Relaxed structures: R-3 MgTiO3(01-12) on I-42d CuBSe2(101)

2 cells of MgTiO3(01-12) on 2 of CuBSe2(101), with [2-1-10] along [010]; the film is strained by +4.5% and +0.9% in the plane and −2.1% along its normal. The learned potential PET-MAD placed the film on the substrate, for up to three pairs of terminations. DFT then relaxed up to 6 Å on each side of the interface, with the rest of the substrate held and the rest of the film rigid, and the same atoms of each slab alone.

The interface (16 B, 16 Cu, 20 Mg, 60 O, 32 Se and 20 Ti atoms), relaxed in r2SCAN+rVV10:
164
Lattice="5.2733 0 0 0 10.9908 0 0 0 50.4" pbc="T T F"
Se 1.959 2.655 7.359
Se 4.596 8.151 7.359
Cu 0.083 1.523 7.629
Cu 2.72 7.018 7.629
Cu 0.25 3.924 8.411
Cu 2.887 9.419 8.411
Se 3.881 0.511 8.961
Se 1.244 6.006 8.961
B 2.577 2.156 9.26
B 5.213 7.652 9.26
Se 3.709 3.82 9.889
Se 1.072 9.315 9.889
B 0.003 0.025 10.458
B 2.639 5.52 10.458
Se 1.303 1.599 10.825
Se 3.94 7.095 10.825
Cu 5.271 3.41 11.614
Cu 2.634 8.906 11.614
Se 1.562 5.089 12.189
Se 4.199 10.585 12.189
Cu 2.637 1.285 12.764
Cu 0 6.781 12.764
Se 3.955 3.092 13.556
Se 1.318 8.588 13.556
B 2.637 4.666 13.921
B 0 10.161 13.921
Se 1.075 0.86 14.499
Se 3.712 6.356 14.499
B 0 2.55 15.077
B 2.637 8.046 15.077
Se 1.318 4.124 15.442
Se 3.955 9.619 15.442
Cu 2.637 0.435 16.234
Cu 0 5.931 16.234
Se 4.198 2.125 16.812
Se 1.562 7.621 16.812
Cu 2.637 3.815 17.391
Cu 0 9.311 17.391
Se 1.318 0.127 18.182
Se 3.955 5.622 18.182
B 0 1.7 18.547
B 2.637 7.196 18.547
Se 1.075 3.39 19.126
Se 3.712 8.886 19.126
B 5.27 5.104 19.695
B 2.618 10.566 19.683
Se 3.912 1.169 20.035
Se 1.316 6.654 20.099
Cu 5.216 8.421 20.929
Cu 2.578 2.925 21.023
Se 4.159 4.767 21.39
Se 1.561 10.102 21.387
Cu 5.197 0.662 21.919
Cu 2.55 6.427 22.166
Se 0.987 2.587 22.726
Se 3.968 8.181 22.922
B 2.662 9.783 23.105
B 2.819 2.259 23.241
B 5.195 4.369 23.151
Se 3.654 0.501 23.704
Se 1.018 5.927 23.98
Se 3.59 3.77 24.245
B 0.014 7.797 24.618
Se 1.436 9.365 24.671
O 4.89 7.621 25.923
O 0.074 2.085 26.454
O 4.349 4.962 26.593
O 4.247 10.452 26.582
Mg 3.259 8.651 26.685
Mg 3.59 2.986 26.765
Ti 0.612 5.837 26.798
Ti 0.491 0.394 26.897
O 1.774 4.475 27.358
O 2.251 6.999 27.402
O 2.397 1.511 27.525
O 1.751 9.932 27.568
Ti 3.24 0.046 28.222
Mg 0.81 2.859 28.21
Ti 3.292 5.604 28.156
Mg 0.685 8.418 28.341
O 5.104 6.435 28.459
O 5.096 0.736 28.632
O 4.106 3.614 28.681
O 4.039 9.012 28.682
O 2.658 5.455 29.895
O 2.659 10.914 29.999
O 1.648 2.736 30.06
O 1.631 8.198 30.086
Mg 0.759 0.716 30.399
Ti 3.387 3.45 30.368
Mg 0.737 6.244 30.368
Ti 3.369 8.942 30.385
O 4.416 2.085 31.083
O 4.416 7.559 31.076
O 4.984 4.635 31.159
O 4.982 10.112 31.177
Mg 3.359 0.487 31.867
Ti 0.755 3.257 31.868
Mg 3.359 5.983 31.867
Ti 0.755 8.753 31.868
O 2.487 3.98 32.178
O 2.487 9.476 32.178
O 1.457 1.283 32.272
O 1.457 6.778 32.272
O 0.026 3.074 33.587
O 0.026 8.569 33.587
O 4.271 0.379 33.68
O 4.271 5.874 33.68
Ti 0.729 1.103 33.99
Mg 3.399 3.874 33.991
Ti 0.729 6.598 33.99
Mg 3.399 9.369 33.991
O 1.774 5.231 34.689
O 1.774 10.727 34.689
O 2.349 2.267 34.785
O 2.349 7.762 34.785
Ti 3.391 0.899 35.483
Mg 0.723 3.625 35.482
Ti 3.391 6.395 35.483
Mg 0.723 9.121 35.482
O 5.124 1.623 35.794
O 5.124 7.118 35.794
O 4.093 4.421 35.887
O 4.093 9.916 35.887
O 2.663 0.716 37.202
O 2.663 6.211 37.202
O 1.634 3.516 37.295
O 1.634 9.012 37.295
Mg 0.762 1.516 37.606
Ti 3.366 4.24 37.605
Mg 0.762 7.012 37.606
Ti 3.366 9.736 37.605
O 4.411 2.873 38.304
O 4.411 8.369 38.304
O 4.979 5.429 38.382
O 4.979 10.925 38.382
Mg 3.372 1.258 39.07
Ti 0.739 4.058 39.087
Mg 3.372 6.753 39.07
Ti 0.739 9.553 39.087
O 2.478 4.772 39.413
O 2.478 10.268 39.413
O 1.481 2.072 39.537
O 1.481 7.568 39.537
O 0.012 3.926 40.767
O 0.012 9.421 40.767
O 4.29 1.261 40.855
O 4.29 6.756 40.855
Ti 0.874 1.968 41.289
Mg 3.329 4.548 41.264
Ti 0.874 7.463 41.289
Mg 3.329 10.043 41.264
O 1.748 0.494 41.996
O 1.748 5.989 41.996
O 2.252 3.058 42.131
O 2.252 8.553 42.131
Ti 3.608 1.516 42.542
Ti 3.608 7.011 42.542
Mg 0.589 4.422 42.653
Mg 0.589 9.917 42.653
O 5.034 2.536 42.965
O 5.034 8.031 42.965
O 4.14 5.367 43.051
O 4.14 10.862 43.051

The strained slab of R-3 MgTiO3(01-12) alone (20 Mg, 60 O and 20 Ti atoms), relaxed in r2SCAN+rVV10:
100
Lattice="5.2733 0 0 0 10.9908 0 0 0 30.24" pbc="T T F"
O 5.265 2.158 6.808
O 5.265 7.654 6.808
O 4.343 4.987 6.891
O 4.343 10.482 6.891
Mg 3.535 3.095 7.201
Mg 3.535 8.591 7.201
Ti 0.503 0.504 7.319
Ti 0.503 6 7.319
O 1.851 4.468 7.723
O 1.851 9.963 7.723
O 2.371 1.535 7.868
O 2.371 7.03 7.868
Ti 3.238 0.057 8.559
Mg 0.791 2.974 8.589
Ti 3.238 5.552 8.559
Mg 0.791 8.47 8.589
O 5.098 0.76 9.007
O 5.098 6.256 9.007
O 4.113 3.592 9.087
O 4.113 9.088 9.087
O 2.636 5.441 10.316
O 2.636 10.937 10.317
O 1.637 2.747 10.439
O 1.637 8.242 10.439
Mg 0.747 0.753 10.788
Ti 3.378 3.459 10.768
Mg 0.747 6.248 10.788
Ti 3.377 8.954 10.768
O 4.411 2.088 11.474
O 4.411 7.583 11.474
O 4.973 4.643 11.569
O 4.973 10.138 11.569
Mg 3.356 0.506 12.248
Ti 0.752 3.276 12.249
Mg 3.356 6.002 12.248
Ti 0.752 8.771 12.249
O 2.484 3.999 12.56
O 2.484 9.495 12.56
O 1.454 1.302 12.654
O 1.454 6.797 12.654
O 0.024 3.092 13.968
O 0.024 8.588 13.968
O 4.268 0.397 14.062
O 4.268 5.893 14.062
Ti 0.726 1.121 14.371
Mg 3.396 3.893 14.372
Ti 0.726 6.617 14.371
Mg 3.396 9.388 14.372
O 1.771 5.25 15.07
O 1.771 10.745 15.07
O 2.346 2.285 15.167
O 2.346 7.781 15.167
Ti 3.388 0.918 15.864
Mg 0.72 3.644 15.863
Ti 3.388 6.414 15.864
Mg 0.72 9.139 15.863
O 5.121 1.641 16.175
O 5.121 7.137 16.175
O 4.09 4.439 16.269
O 4.09 9.935 16.269
O 2.66 0.735 17.583
O 2.66 6.23 17.583
O 1.631 3.535 17.677
O 1.631 9.031 17.677
Mg 0.76 1.535 17.987
Ti 3.363 4.259 17.986
Mg 0.76 7.03 17.987
Ti 3.363 9.755 17.986
O 4.408 2.892 18.686
O 4.408 8.388 18.686
O 4.976 5.448 18.763
O 4.976 10.944 18.763
Mg 3.369 1.277 19.451
Ti 0.736 4.077 19.468
Mg 3.369 6.772 19.451
Ti 0.736 9.572 19.468
O 2.475 4.791 19.794
O 2.475 10.286 19.794
O 1.478 2.091 19.918
O 1.478 7.587 19.918
O 0.009 3.945 21.148
O 0.009 9.44 21.148
O 4.287 1.279 21.236
O 4.287 6.775 21.236
Mg 3.326 4.566 21.645
Mg 3.326 10.062 21.645
Ti 0.871 1.986 21.671
Ti 0.871 7.482 21.671
O 1.745 0.512 22.378
O 1.745 6.008 22.378
O 2.249 3.076 22.512
O 2.249 8.572 22.512
Ti 3.604 1.535 22.923
Ti 3.604 7.03 22.923
Mg 0.586 4.44 23.034
Mg 0.586 9.936 23.034
O 5.031 2.554 23.346
O 5.031 8.05 23.346
O 4.137 5.386 23.433
O 4.137 10.881 23.433

The interface (16 B, 16 Cu, 20 Mg, 60 O, 32 Se and 20 Ti atoms), relaxed in r2SCAN+rVV10:
164
Lattice="5.2733 0 0 0 10.9908 0 0 0 50.4" pbc="T T F"
Se 3.919 0.525 7.249
Se 1.282 6.02 7.249
Se 3.727 3.812 7.947
Se 1.09 9.307 7.947
B 2.926 1.992 8.132
B 0.29 7.487 8.132
B 2.629 5.412 8.667
B 5.266 10.907 8.667
Se 1.237 1.632 9.062
Se 3.874 7.128 9.062
Cu 5.215 3.471 9.794
Cu 2.579 8.966 9.794
Se 1.568 5.069 10.421
Se 4.205 10.565 10.421
Cu 2.64 1.29 10.954
Cu 0.004 6.785 10.954
Se 3.953 3.096 11.77
Se 1.316 8.592 11.77
B 2.634 4.658 12.145
B 5.271 10.153 12.145
Se 1.075 0.86 12.713
Se 3.712 6.356 12.713
B 0 2.55 13.291
B 2.637 8.046 13.291
Se 1.318 4.124 13.656
Se 3.955 9.619 13.656
Cu 2.637 0.435 14.448
Cu 0 5.931 14.448
Se 4.198 2.125 15.026
Se 1.562 7.621 15.026
Cu 2.637 3.815 15.605
Cu 0 9.311 15.605
Se 1.318 0.127 16.397
Se 3.955 5.622 16.397
B 0 1.7 16.762
B 2.637 7.196 16.762
Se 1.075 3.39 17.34
Se 3.712 8.886 17.34
B 0 5.08 17.918
B 2.637 10.576 17.918
Se 3.955 1.159 18.283
Se 1.318 6.654 18.283
Cu 2.637 2.965 19.075
Cu 0 8.461 19.075
Se 4.187 4.667 19.647
Se 1.56 10.141 19.667
Cu 2.658 6.359 20.216
Cu 5.202 0.789 20.283
Se 1.24 2.649 20.931
Se 3.995 8.149 21.032
B 5.251 4.211 21.382
B 2.655 9.707 21.396
Se 1.13 5.875 21.933
Se 3.604 0.45 22.009
B 2.455 2.212 22.498
B 0.047 7.538 22.534
Se 3.859 3.709 22.887
Se 1.368 9.138 22.939
Cu 0.136 0.107 23.363
Cu 2.871 5.814 23.532
Se 1.513 1.748 24.256
Se 4.691 7.061 24.385
Cu 2.867 8.473 24.564
Cu 4.755 2.707 24.899
O 3.603 3.08 26.437
O 3.203 8.606 26.533
O 2.465 5.725 26.617
O 2.452 0.255 26.699
Mg 1.763 2.204 26.828
Mg 1.484 7.595 26.883
Ti 3.971 4.829 27.007
Ti 3.892 10.247 27.078
O 5.203 0.75 27.505
O 5.216 6.272 27.524
O 0.579 3.717 27.629
O 0.415 9.197 27.598
Mg 4.25 2.324 28.329
Ti 1.423 5.168 28.327
Ti 1.338 10.678 28.263
Mg 4.107 7.795 28.355
O 3.28 4.44 28.685
O 2.261 1.689 28.79
O 2.211 7.129 28.799
O 3.226 9.924 28.755
O 0.792 10.802 30.047
O 0.795 5.289 30.069
O 5.068 2.506 30.173
O 5.046 7.993 30.174
Ti 1.54 1.783 30.473
Mg 4.171 4.485 30.513
Ti 1.511 7.284 30.501
Mg 4.174 10.001 30.518
O 2.568 3.161 31.193
O 2.552 8.647 31.203
O 3.124 0.605 31.289
O 3.129 6.099 31.284
Ti 4.175 1.972 31.978
Mg 1.506 4.741 31.977
Ti 4.175 7.467 31.978
Mg 1.506 10.237 31.977
O 0.634 1.248 32.288
O 0.634 6.744 32.288
O 4.877 3.946 32.382
O 4.877 9.441 32.382
O 3.447 2.155 33.697
O 3.447 7.651 33.697
O 2.418 4.85 33.79
O 2.418 10.345 33.79
Mg 1.546 1.355 34.101
Ti 4.149 4.126 34.1
Mg 1.546 6.85 34.101
Ti 4.149 9.621 34.1
O 5.194 5.493 34.799
O 5.194 10.988 34.799
O 0.496 2.962 34.895
O 0.496 8.458 34.895
Mg 4.143 1.604 35.592
Ti 1.538 4.329 35.593
Mg 4.143 7.099 35.592
Ti 1.538 9.825 35.593
O 3.271 3.606 35.904
O 3.271 9.101 35.904
O 2.24 0.808 35.997
O 2.24 6.304 35.997
O 0.81 4.513 37.312
O 0.81 10.008 37.312
O 5.055 1.712 37.405
O 5.055 7.208 37.405
Ti 1.513 0.988 37.715
Mg 4.183 3.713 37.716
Ti 1.513 6.484 37.715
Mg 4.183 9.208 37.716
O 2.558 2.355 38.414
O 2.558 7.851 38.414
O 3.126 5.295 38.491
O 3.126 10.79 38.491
Ti 4.159 1.171 39.197
Mg 1.519 3.971 39.18
Ti 4.159 6.666 39.197
Mg 1.519 9.466 39.18
O 0.625 0.457 39.523
O 0.625 5.952 39.523
O 4.902 3.156 39.647
O 4.902 8.652 39.647
O 3.433 1.303 40.877
O 3.433 6.798 40.877
O 2.437 3.968 40.965
O 2.437 9.464 40.965
Mg 1.476 0.681 41.374
Ti 4.295 3.261 41.4
Mg 1.476 6.177 41.374
Ti 4.295 8.757 41.4
O 5.169 4.735 42.106
O 5.169 10.231 42.106
O 0.399 2.171 42.241
O 0.399 7.667 42.241
Ti 1.755 3.713 42.651
Ti 1.755 9.209 42.651
Mg 4.009 0.807 42.762
Mg 4.009 6.303 42.762
O 3.181 2.693 43.075
O 3.181 8.188 43.075
O 2.287 5.357 43.161
O 2.287 10.853 43.161
